Relaxed structures from a DFT study of these cases:
- bis(ethylcyclopentadienyl)ruthenium adsorbed on a full inhibitor layer of ethanol (bound by EtOH → C2H5O* + ½ H2; 4.7 per nm²) on bare Cu(111)
- the reaction Ru(EtCp)2 → C14H17Ru* + H* (by C-H scission; Ru(EtCp)2 = bis(ethylcyclopentadienyl)ruthenium) at a full inhibitor layer of ethanol (bound by EtOH → C2H5O* + ½ H2; 4.7 per nm²) on bare Cu(111)
- the reaction [C2H5O]* + Ru(EtCp)2 → EtCp* + [C2H5O]Ru(EtCp) (Ru(EtCp)2 = bis(ethylcyclopentadienyl)ruthenium) at a full inhibitor layer of ethanol (bound by EtOH → C2H5O* + ½ H2; 4.7 per nm²) on bare Cu(111)
- bis(ethylcyclopentadienyl)ruthenium adsorbed on a full inhibitor layer of ethanol (bound by EtOH → C2H5O* + ½ H2; 4.7 per nm²), less one molecule per cell, on bare Cu(111)
- the reaction Ru(EtCp)2 → C14H17Ru* + H* (by C-H scission; Ru(EtCp)2 = bis(ethylcyclopentadienyl)ruthenium) at a full inhibitor layer of ethanol (bound by EtOH → C2H5O* + ½ H2; 4.7 per nm²), less one molecule per cell, on bare Cu(111)
- the reaction [C2H5O]* + Ru(EtCp)2 → EtCp* + [C2H5O]Ru(EtCp) (Ru(EtCp)2 = bis(ethylcyclopentadienyl)ruthenium) at a full inhibitor layer of ethanol (bound by EtOH → C2H5O* + ½ H2; 4.7 per nm²), less one molecule per cell, on bare Cu(111)

They can include metastable forms and reference structures, such as a clean host or a free molecule. Learned potentials proposed many of the starting structures, and made any amorphous part.

A molecule (C9H14ORu), relaxed in r2SCAN+rVV10:
25
C9H14ORu
C -1.364 1.702 -1.821
C -1.53 0.404 -2.583
O -1.118 -0.699 -1.813
H -1.704 2.549 -2.421
H -0.316 1.856 -1.561
H -1.945 1.67 -0.897
H -2.579 0.255 -2.868
H -0.939 0.42 -3.507
Ru -0.528 -1.333 -0.176
C 1.129 -1.637 1.127
C 0.531 -0.344 1.334
C 1.191 0.99 1.21
C 2.282 1.043 0.148
C -0.83 -0.579 1.746
C -1.052 -1.995 1.784
C 0.161 -2.641 1.413
H 2.134 -1.818 0.777
H 0.42 1.735 0.994
H 1.615 1.261 2.185
H 1.887 0.729 -0.821
H 3.114 0.384 0.399
H 2.679 2.053 0.05
H -1.555 0.186 1.984
H -1.983 -2.487 2.021
H 0.3 -3.704 1.296

A slab (C26Cu108H48O6Ru), relaxed in r2SCAN+rVV10 with the first 54 atoms held:
189
Lattice="13.0813 0 0 -6.5407 11.3288 0 0 0 30" pbc="T T F"
Cu 2.907 0 6
Cu 7.267 0 6
Cu 11.628 0 6
Cu 0.727 1.259 6
Cu 5.087 1.259 6
Cu 9.448 1.259 6
Cu -1.454 2.518 6
Cu 2.907 2.518 6
Cu 7.267 2.518 6
Cu 0.727 3.776 6
Cu 5.087 3.776 6
Cu 9.448 3.776 6
Cu -1.454 5.035 6
Cu 2.907 5.035 6
Cu 7.267 5.035 6
Cu -3.634 6.294 6
Cu 0.727 6.294 6
Cu 5.087 6.294 6
Cu -1.454 7.553 6
Cu 2.907 7.553 6
Cu 7.267 7.553 6
Cu -3.634 8.811 6
Cu 0.727 8.811 6
Cu 5.087 8.811 6
Cu -5.814 10.07 6
Cu -1.453 10.07 6
Cu 2.907 10.07 6
Cu 1.454 0 8.056
Cu 5.814 0 8.056
Cu 10.174 0 8.056
Cu -0.727 1.259 8.056
Cu 3.634 1.259 8.056
Cu 7.994 1.259 8.056
Cu 1.454 2.518 8.056
Cu 5.814 2.518 8.056
Cu 10.174 2.518 8.056
Cu -0.727 3.776 8.056
Cu 3.634 3.776 8.056
Cu 7.994 3.776 8.056
Cu -2.907 5.035 8.056
Cu 1.454 5.035 8.056
Cu 5.814 5.035 8.056
Cu -0.727 6.294 8.056
Cu 3.634 6.294 8.056
Cu 7.994 6.294 8.056
Cu -2.907 7.553 8.056
Cu 1.454 7.553 8.056
Cu 5.814 7.553 8.056
Cu -5.087 8.811 8.056
Cu -0.727 8.811 8.056
Cu 3.634 8.811 8.056
Cu -2.907 10.07 8.056
Cu 1.454 10.07 8.056
Cu 5.814 10.07 8.056
Cu 8.726 0.002 10.1
Cu 2.182 1.249 10.088
Cu 6.515 1.242 10.099
Cu 10.894 1.24 10.128
Cu -0.023 2.527 10.125
Cu 4.35 2.494 10.089
Cu 8.724 2.505 10.09
Cu 2.182 3.76 10.127
Cu 6.545 3.78 10.099
Cu 10.885 3.757 10.088
Cu 0 5.027 10.085
Cu 4.331 5.02 10.1
Cu 8.714 5.015 10.133
Cu -2.203 6.303 10.127
Cu 2.166 6.27 10.096
Cu 6.541 6.28 10.09
Cu 0.002 7.535 10.132
Cu 8.705 7.533 10.086
Cu 4.363 7.557 10.102
Cu -2.176 8.801 10.081
Cu 2.153 8.796 10.102
Cu 6.532 8.789 10.125
Cu -0.011 10.046 10.092
Cu -4.376 10.082 10.123
Cu 4.361 10.057 10.093
Cu -2.18 11.312 10.13
Cu 6.525 11.31 10.077
Cu 11.6 0.014 12.125
Cu 0.713 1.251 12.06
Cu 2.894 2.534 12.129
Cu 7.242 2.498 12.088
Cu 5.087 3.774 12.091
Cu 9.42 3.784 12.14
Cu -1.471 5.026 12.064
Cu 0.706 6.308 12.144
Cu 5.058 6.276 12.095
Cu 2.904 7.548 12.102
Cu 7.237 7.559 12.128
Cu -3.645 8.802 12.056
Cu -1.468 10.086 12.129
Cu 2.88 10.051 12.102
Cu 0.727 11.323 12.098
Cu 9.386 1.177 12.18
Cu 5.159 1.257 12.191
Cu -1.414 2.506 12.189
Cu 0.693 3.714 12.159
Cu 2.977 5.037 12.201
Cu 7.205 4.956 12.186
Cu -3.594 6.282 12.19
Cu -1.491 7.49 12.166
Cu 5.02 8.729 12.192
Cu 0.794 8.81 12.198
Cu -5.758 10.056 12.156
Cu -3.667 11.274 12.182
O 3.627 1.275 13.517
O 10.117 2.489 13.518
O 1.426 5.017 13.511
O 7.94 6.285 13.516
O -0.771 8.803 13.51
O 5.812 10.064 13.467
H -3.025 9.506 14.741
H -0.299 3.51 14.834
H 4.201 3.523 14.846
H -2.835 7.751 14.846
H 0.053 0.86 14.909
C 3.625 1.452 14.928
H 7.986 1.581 14.89
C 9.945 2.476 14.929
H 7.979 3.348 14.866
C 1.286 4.955 14.924
H -0.86 5.185 14.937
C 7.801 6.364 14.929
H 5.683 6.702 14.867
H 1.723 8.741 14.879
C -0.985 8.832 14.914
C 5.843 10.169 14.885
H 5.555 2.401 15.025
H -5.233 10.94 14.97
H 6.134 5.003 15.058
H 8.057 7.382 15.25
C -2.459 8.704 15.228
H 4.836 10.42 15.232
H 2.594 1.64 15.255
H 10.445 1.585 15.334
C 8.477 2.472 15.295
C 4.525 2.597 15.334
H 10.438 3.36 15.35
H 2.041 4.264 15.32
C -0.102 4.481 15.299
H 1.487 5.947 15.348
H 6.098 9.186 15.301
H -0.574 9.769 15.315
C -6.233 11.207 15.326
H 3.958 0.517 15.399
H 8.525 5.678 15.391
C 6.391 6.023 15.354
H -0.423 8.009 15.374
C 2.399 8.927 15.701
H 3.578 7.033 15.798
C 3.389 8.023 16.186
H -2.651 8.75 16.304
H 1.866 11.003 16.334
H 8.341 2.493 16.38
H 4.502 2.748 16.417
H -0.212 4.371 16.381
H 6.275 6.117 16.438
H -6.206 11.286 16.417
C 2.485 10.128 16.468
C 4.087 8.667 17.252
C 3.534 9.978 17.435
H 3.306 5.382 17.566
H 0.286 6.116 17.594
H 11.26 0.362 17.783
H 4.905 8.251 17.824
H -0.931 8.508 17.777
Ru 1.998 8.474 17.812
H 1.918 4.365 17.947
H 8.857 0.998 18.304
C 0.551 6.906 18.28
C 2.825 4.811 18.362
C -0.095 8.175 18.372
C 4.058 11.03 18.36
H 3.488 3.995 18.654
C 9.523 0.541 19.038
H 4.689 10.553 19.116
C 1.615 6.864 19.24
C 0.559 8.93 19.39
H 9.968 1.343 19.63
C 2.509 5.706 19.554
H 0.301 9.932 19.698
H 2.374 11.248 19.695
C 1.61 8.124 19.924
H 3.439 6.092 19.983
H 2.037 5.105 20.341
H 2.295 8.408 20.709

A slab (C26Cu108H48O6Ru), relaxed in r2SCAN+rVV10 with the first 54 atoms held:
189
Lattice="13.0813 0 0 -6.5407 11.3288 0 0 0 30" pbc="T T F"
Cu 2.907 0 6
Cu 7.267 0 6
Cu 11.628 0 6
Cu 0.727 1.259 6
Cu 5.087 1.259 6
Cu 9.448 1.259 6
Cu -1.454 2.518 6
Cu 2.907 2.518 6
Cu 7.267 2.518 6
Cu 0.727 3.776 6
Cu 5.087 3.776 6
Cu 9.448 3.776 6
Cu -1.454 5.035 6
Cu 2.907 5.035 6
Cu 7.267 5.035 6
Cu -3.634 6.294 6
Cu 0.727 6.294 6
Cu 5.087 6.294 6
Cu -1.454 7.553 6
Cu 2.907 7.553 6
Cu 7.267 7.553 6
Cu -3.634 8.811 6
Cu 0.727 8.811 6
Cu 5.087 8.811 6
Cu -5.814 10.07 6
Cu -1.453 10.07 6
Cu 2.907 10.07 6
Cu 1.454 0 8.056
Cu 5.814 0 8.056
Cu 10.174 0 8.056
Cu -0.727 1.259 8.056
Cu 3.634 1.259 8.056
Cu 7.994 1.259 8.056
Cu 1.454 2.518 8.056
Cu 5.814 2.518 8.056
Cu 10.174 2.518 8.056
Cu -0.727 3.776 8.056
Cu 3.634 3.776 8.056
Cu 7.994 3.776 8.056
Cu -2.907 5.035 8.056
Cu 1.454 5.035 8.056
Cu 5.814 5.035 8.056
Cu -0.727 6.294 8.056
Cu 3.634 6.294 8.056
Cu 7.994 6.294 8.056
Cu -2.907 7.553 8.056
Cu 1.454 7.553 8.056
Cu 5.814 7.553 8.056
Cu -5.087 8.811 8.056
Cu -0.727 8.811 8.056
Cu 3.634 8.811 8.056
Cu -2.907 10.07 8.056
Cu 1.454 10.07 8.056
Cu 5.814 10.07 8.056
Cu 8.727 0.004 10.098
Cu 2.181 1.25 10.086
Cu 6.514 1.243 10.099
Cu 10.896 1.24 10.129
Cu -0.023 2.527 10.125
Cu 4.35 2.496 10.089
Cu 8.725 2.506 10.09
Cu 2.183 3.76 10.126
Cu 6.545 3.781 10.1
Cu 10.886 3.758 10.089
Cu 0.002 5.028 10.085
Cu 4.331 5.021 10.101
Cu 8.715 5.014 10.131
Cu -2.198 6.306 10.129
Cu 2.165 6.27 10.098
Cu 6.542 6.28 10.092
Cu 0.001 7.536 10.138
Cu 8.705 7.533 10.084
Cu 4.364 7.556 10.101
Cu -2.178 8.799 10.079
Cu 2.154 8.796 10.101
Cu 6.533 8.789 10.128
Cu -0.009 10.048 10.083
Cu -4.378 10.081 10.126
Cu 4.363 10.056 10.092
Cu -2.183 11.317 10.123
Cu 6.526 11.309 10.08
Cu 11.602 0.012 12.129
Cu 0.712 1.25 12.061
Cu 2.896 2.531 12.128
Cu 7.242 2.499 12.09
Cu 5.087 3.775 12.094
Cu 9.421 3.786 12.141
Cu -1.466 5.029 12.065
Cu 5.058 6.274 12.098
Cu 2.903 7.548 12.098
Cu 7.239 7.557 12.133
Cu -3.645 8.803 12.059
Cu -1.472 10.091 12.101
Cu 2.883 10.054 12.099
Cu 0.73 11.327 12.094
Cu 9.389 1.178 12.179
Cu 5.16 1.259 12.192
Cu -1.413 2.507 12.188
Cu 0.696 3.715 12.156
Cu 2.975 5.035 12.203
Cu 7.206 4.954 12.187
Cu -3.584 6.283 12.178
Cu 0.706 6.31 12.154
Cu -1.488 7.497 12.185
Cu 5.02 8.726 12.189
Cu 0.795 8.82 12.194
Cu -5.762 10.053 12.17
Cu -3.671 11.273 12.18
O 3.623 1.265 13.515
O 10.119 2.49 13.518
O 1.425 5.005 13.52
O 7.977 6.275 13.503
O -0.764 8.853 13.499
O 5.796 10.052 13.478
H 1.96 8.025 14.66
H -3.109 9.239 14.736
H -0.298 3.438 14.845
H -0.017 0.833 14.95
C 3.58 1.427 14.926
H 8.051 1.468 14.906
C 9.969 2.449 14.93
H 7.965 3.233 14.926
H 4.276 3.463 14.882
C 1.29 4.888 14.932
H -0.852 5.116 14.924
C 7.919 6.332 14.921
C -0.962 9.087 14.889
C 5.787 10.137 14.898
H 5.812 6.708 14.954
H 5.556 2.265 15.106
H 6.236 5 15.124
H -2.511 7.614 15.099
H -0.793 10.154 15.091
H -5.299 10.924 15.063
H 2.549 1.669 15.218
H 8.216 7.337 15.243
H 4.768 10.373 15.22
H 10.517 1.576 15.312
C 8.51 2.37 15.323
H 2.043 4.176 15.296
C -0.099 4.414 15.3
H 8.65 5.621 15.331
C -2.357 8.677 15.304
H 6.041 9.153 15.309
H 3.842 0.471 15.398
C 4.528 2.518 15.376
H 10.429 3.348 15.357
H 1.497 5.859 15.395
C 6.525 6.015 15.41
C -6.313 11.183 15.378
C 2.5 8.381 15.529
H -0.212 8.524 15.453
H 1.689 10.448 15.809
H 3.819 6.651 16.044
C 2.359 9.665 16.135
C 3.493 7.658 16.255
H 8.398 2.356 16.411
H -0.213 4.326 16.384
H -2.523 8.855 16.371
H 4.471 2.663 16.459
H 6.459 6.11 16.498
H -6.332 11.263 16.469
H -0.66 6.791 16.954
C 3.269 9.753 17.239
C 3.973 8.504 17.305
H 10.732 0.309 17.526
Ru 1.86 8.13 17.602
C -0.056 7.109 17.791
H 4.736 8.246 18.025
C 3.506 10.974 18.071
H 9.104 0.194 18.161
H 1.257 5.335 18.163
H -0.793 9.188 18.196
C 0.957 6.334 18.437
C -0.128 8.375 18.449
H 3.984 5.955 19.012
H 5.064 10.221 19.385
C 1.519 7.114 19.5
C 0.839 8.376 19.502
C 4.079 10.688 19.452
H 2.982 4.686 19.717
C 3.513 5.614 19.936
H 10.73 0.28 20.027
H 3.426 10.01 20.005
H 1.025 9.187 20.19
C 2.568 6.68 20.477
H 4.295 5.383 20.661
H 3.138 7.559 20.792
H 2.073 6.3 21.379

A slab (C26Cu108H48O6Ru), relaxed in r2SCAN+rVV10 with the first 54 atoms held:
189
Lattice="13.0813 0 0 -6.5407 11.3288 0 0 0 30" pbc="T T F"
Cu 2.907 0 6
Cu 7.267 0 6
Cu 11.628 0 6
Cu 0.727 1.259 6
Cu 5.087 1.259 6
Cu 9.448 1.259 6
Cu -1.454 2.518 6
Cu 2.907 2.518 6
Cu 7.267 2.518 6
Cu 0.727 3.776 6
Cu 5.087 3.776 6
Cu 9.448 3.776 6
Cu -1.454 5.035 6
Cu 2.907 5.035 6
Cu 7.267 5.035 6
Cu -3.634 6.294 6
Cu 0.727 6.294 6
Cu 5.087 6.294 6
Cu -1.454 7.553 6
Cu 2.907 7.553 6
Cu 7.267 7.553 6
Cu -3.634 8.811 6
Cu 0.727 8.811 6
Cu 5.087 8.811 6
Cu -5.814 10.07 6
Cu -1.453 10.07 6
Cu 2.907 10.07 6
Cu 1.454 0 8.056
Cu 5.814 0 8.056
Cu 10.174 0 8.056
Cu -0.727 1.259 8.056
Cu 3.634 1.259 8.056
Cu 7.994 1.259 8.056
Cu 1.454 2.518 8.056
Cu 5.814 2.518 8.056
Cu 10.174 2.518 8.056
Cu -0.727 3.776 8.056
Cu 3.634 3.776 8.056
Cu 7.994 3.776 8.056
Cu -2.907 5.035 8.056
Cu 1.454 5.035 8.056
Cu 5.814 5.035 8.056
Cu -0.727 6.294 8.056
Cu 3.634 6.294 8.056
Cu 7.994 6.294 8.056
Cu -2.907 7.553 8.056
Cu 1.454 7.553 8.056
Cu 5.814 7.553 8.056
Cu -5.087 8.811 8.056
Cu -0.727 8.811 8.056
Cu 3.634 8.811 8.056
Cu -2.907 10.07 8.056
Cu 1.454 10.07 8.056
Cu 5.814 10.07 8.056
Cu 6.521 1.246 10.075
Cu 10.894 1.24 10.118
Cu 2.156 1.265 10.095
Cu -0.018 2.513 10.134
Cu 4.352 2.499 10.09
Cu 8.724 2.496 10.081
Cu 2.185 3.77 10.112
Cu 6.533 3.787 10.119
Cu 10.896 3.759 10.081
Cu 0.021 5.031 10.076
Cu 4.342 5.016 10.112
Cu 8.713 5.011 10.104
Cu -2.188 6.305 10.096
Cu 2.181 6.288 10.113
Cu 6.551 6.291 10.1
Cu 4.34 7.542 10.087
Cu 8.702 7.55 10.102
Cu -2.196 8.797 10.087
Cu 2.18 8.802 10.104
Cu -4.39 10.048 10.097
Cu -0.011 10.025 10.099
Cu 4.345 10.066 10.111
Cu -2.168 11.315 10.098
Cu 2.194 11.307 10.118
Cu 6.521 11.313 10.083
Cu -0.001 7.538 10.153
Cu 6.518 8.789 10.158
Cu -1.449 5.042 12.042
Cu -3.641 11.32 12.039
Cu 0.739 1.257 12.143
Cu 2.874 2.481 12.136
Cu 7.258 2.485 12.062
Cu 0.688 3.715 12.131
Cu 5.098 3.798 12.146
Cu 9.43 3.776 12.108
Cu -3.573 6.276 12.079
Cu 5.081 6.291 12.08
Cu -3.665 8.821 12.121
Cu -1.44 10.073 12.135
Cu 0.712 11.317 12.05
Cu 5.023 11.279 12.134
Cu 5.121 1.206 12.179
Cu 9.383 1.173 12.174
Cu -1.44 2.523 12.155
Cu 7.238 4.973 12.192
Cu 2.961 5.062 12.168
Cu 0.716 6.331 12.177
Cu -1.429 7.531 12.188
Cu 2.912 7.557 12.219
Cu 7.223 7.588 12.21
Cu 0.798 8.791 12.182
Cu 5.024 8.77 12.155
Cu 7.259 10.036 12.167
Cu 2.904 10.028 12.259
O 13.005 0.052 13.526
O 4.351 2.528 13.523
O 10.103 2.496 13.531
O 1.413 4.955 13.49
O 8.114 6.263 13.498
O -2.263 8.884 13.589
H 0.227 10.311 13.952
H 5.42 8.861 14.341
H 4.325 6.412 14.489
Ru 2.717 8.728 14.625
H -4.03 10.643 14.61
H 7.958 3.614 14.712
H -0.734 6.04 14.72
C 0.86 9.884 14.727
H 7.793 1.866 14.766
H -0.83 4.289 14.783
C 8.66 6.168 14.815
C 12.887 0.209 14.932
H -0.155 2.352 14.878
C 9.831 2.574 14.922
C 4.526 2.768 14.91
C 1.181 5.047 14.884
H 9.272 5.259 14.869
H -4.628 9.009 14.909
H 5.393 3.43 15.045
H -3.741 7.01 14.963
C -2.472 9.205 14.958
H 1.43 1.61 15.114
H -0.078 7.896 15.081
H 11.828 0.12 15.206
H 8.872 0.188 15.15
C 8.346 2.71 15.188
C -0.299 5.153 15.191
C 4.906 8.458 15.214
C -3.865 9.736 15.204
H 5.599 0.942 15.279
H 3.645 3.303 15.283
H 10.364 3.437 15.342
H 1.724 5.928 15.25
C 4.366 7.129 15.306
H -1.731 9.946 15.275
C 0.37 1.537 15.38
H 10.239 1.681 15.414
H 1.597 4.154 15.37
C 0.666 8.623 15.361
C 1.932 10.552 15.404
H 6.877 10.715 15.417
H 3.857 0.834 15.576
H -2.299 8.305 15.566
C 4.731 1.479 15.672
H 6.869 5.357 15.688
H 7.025 7.106 15.847
C 7.579 6.168 15.863
H 8.137 2.763 16.261
H -0.481 5.197 16.27
H -4.005 9.981 16.262
H 0.268 1.665 16.462
C 1.519 8.56 16.512
C 5.229 8.861 16.549
C 2.295 9.747 16.527
H 4.901 1.679 16.734
C 4.385 6.751 16.682
H 4.715 4.671 16.758
H 5.626 9.822 16.841
H 3.043 5.106 16.918
H 8.013 6.04 16.86
C 4.05 5.404 17.231
H 1.376 6.544 17.203
H 3.053 9.977 17.259
C 4.912 7.826 17.421
C 1.42 7.556 17.609
H -0.735 7.742 17.836
H 2.313 7.612 18.231
C 0.166 7.817 18.45
H 5.027 7.855 18.496
C 4.183 5.272 18.742
H 0.189 8.818 18.884
H 3.943 4.257 19.062
H 5.201 5.493 19.066
H 3.512 5.954 19.268
H 0.086 7.092 19.262

A slab (C12Cu108H30O6), relaxed in r2SCAN+rVV10 with the first 54 atoms held:
156
Lattice="13.0813 0 0 -6.5407 11.3288 0 0 0 25" pbc="T T F"
Cu 2.907 0 6
Cu 7.267 0 6
Cu 11.628 0 6
Cu 0.727 1.259 6
Cu 5.087 1.259 6
Cu 9.448 1.259 6
Cu -1.454 2.518 6
Cu 2.907 2.518 6
Cu 7.267 2.518 6
Cu 0.727 3.776 6
Cu 5.087 3.776 6
Cu 9.448 3.776 6
Cu -1.454 5.035 6
Cu 2.907 5.035 6
Cu 7.267 5.035 6
Cu -3.634 6.294 6
Cu 0.727 6.294 6
Cu 5.087 6.294 6
Cu -1.454 7.553 6
Cu 2.907 7.553 6
Cu 7.267 7.553 6
Cu -3.634 8.811 6
Cu 0.727 8.811 6
Cu 5.087 8.811 6
Cu -5.814 10.07 6
Cu -1.453 10.07 6
Cu 2.907 10.07 6
Cu 1.454 0 8.056
Cu 5.814 0 8.056
Cu 10.174 0 8.056
Cu -0.727 1.259 8.056
Cu 3.634 1.259 8.056
Cu 7.994 1.259 8.056
Cu 1.454 2.518 8.056
Cu 5.814 2.518 8.056
Cu 10.174 2.518 8.056
Cu -0.727 3.776 8.056
Cu 3.634 3.776 8.056
Cu 7.994 3.776 8.056
Cu -2.907 5.035 8.056
Cu 1.454 5.035 8.056
Cu 5.814 5.035 8.056
Cu -0.727 6.294 8.056
Cu 3.634 6.294 8.056
Cu 7.994 6.294 8.056
Cu -2.907 7.553 8.056
Cu 1.454 7.553 8.056
Cu 5.814 7.553 8.056
Cu -5.087 8.811 8.056
Cu -0.727 8.811 8.056
Cu 3.634 8.811 8.056
Cu -2.907 10.07 8.056
Cu 1.454 10.07 8.056
Cu 5.814 10.07 8.056
Cu 8.73 0.005 10.102
Cu 2.187 1.247 10.095
Cu 6.519 1.241 10.1
Cu 10.898 1.248 10.133
Cu -0.021 2.532 10.126
Cu 4.344 2.484 10.105
Cu 8.726 2.502 10.091
Cu 2.187 3.745 10.13
Cu 6.547 3.779 10.098
Cu 10.887 3.765 10.087
Cu 0.009 5.012 10.084
Cu 4.334 5.015 10.091
Cu 8.716 5.021 10.128
Cu -2.199 6.299 10.116
Cu 2.181 6.264 10.089
Cu 6.538 6.28 10.088
Cu -0.017 7.54 10.091
Cu 8.711 7.547 10.111
Cu 4.359 7.558 10.108
Cu -2.192 8.799 10.099
Cu 2.173 8.795 10.067
Cu 6.524 8.79 10.128
Cu -4.379 10.06 10.147
Cu -0.018 10.052 10.092
Cu 4.356 10.059 10.1
Cu -2.182 11.304 10.12
Cu 6.526 11.311 10.078
Cu 0.701 1.253 12.05
Cu 11.592 0.015 12.129
Cu 7.249 2.493 12.087
Cu 5.096 3.769 12.08
Cu 9.426 3.785 12.126
Cu -1.43 5.037 12.077
Cu 0.722 6.308 12.089
Cu 5.043 6.27 12.091
Cu 2.872 7.533 12.122
Cu 7.219 7.558 12.126
Cu 0.762 8.786 12.112
Cu 2.859 10.033 12.103
Cu 0.734 11.294 12.119
Cu 5.172 1.241 12.189
Cu 9.384 1.174 12.191
Cu -1.398 2.524 12.182
Cu 2.9 2.524 12.18
Cu 0.697 3.784 12.189
Cu 7.208 4.958 12.182
Cu 2.933 5.057 12.19
Cu -3.565 6.264 12.163
Cu -1.409 7.505 12.18
Cu 4.994 8.72 12.192
Cu -3.67 8.8 12.154
Cu -5.796 10.06 12.171
Cu -1.383 10.063 12.151
Cu -3.692 11.284 12.157
O 3.661 1.18 13.506
O 10.15 2.511 13.498
O 7.991 6.299 13.488
O -2.186 8.826 13.527
O 5.756 10.044 13.49
O 2.017 4.051 13.651
H 4.532 3.31 14.838
H -0.38 4.443 14.814
H -0.067 0.848 14.894
C 3.621 1.369 14.917
C 10.049 2.603 14.914
H 7.99 3.227 14.893
C 1.759 4.61 14.932
H 1.762 5.707 14.858
C 7.892 6.371 14.905
H 5.783 6.814 14.902
C -2.065 8.831 14.946
C 5.749 10.153 14.907
H -0.6 7.259 15.046
H -5.34 10.951 15.04
H 8.219 1.481 15.063
H 5.677 1.982 15.089
H 6.165 5.098 15.07
H -2.274 6.694 15.134
H 2.623 1.733 15.189
H 10.457 3.572 15.229
H 8.223 7.368 15.225
H -1.355 9.616 15.235
H 4.729 10.391 15.234
C 4.683 2.354 15.35
H 8.581 5.636 15.341
H 6.018 9.179 15.334
H 3.773 0.397 15.403
H 10.675 1.819 15.36
C 8.612 2.457 15.362
C 6.476 6.104 15.364
H -3.041 9.087 15.378
C -6.354 11.216 15.355
C 0.432 4.136 15.482
C -1.59 7.486 15.452
H 0.412 3.046 15.563
H 2.578 4.327 15.607
H 0.174 0.005 16.442
H 4.643 2.526 16.429
H 8.527 2.554 16.448
H 0.247 4.563 16.472
H 6.396 6.192 16.451
H -1.53 7.481 16.544
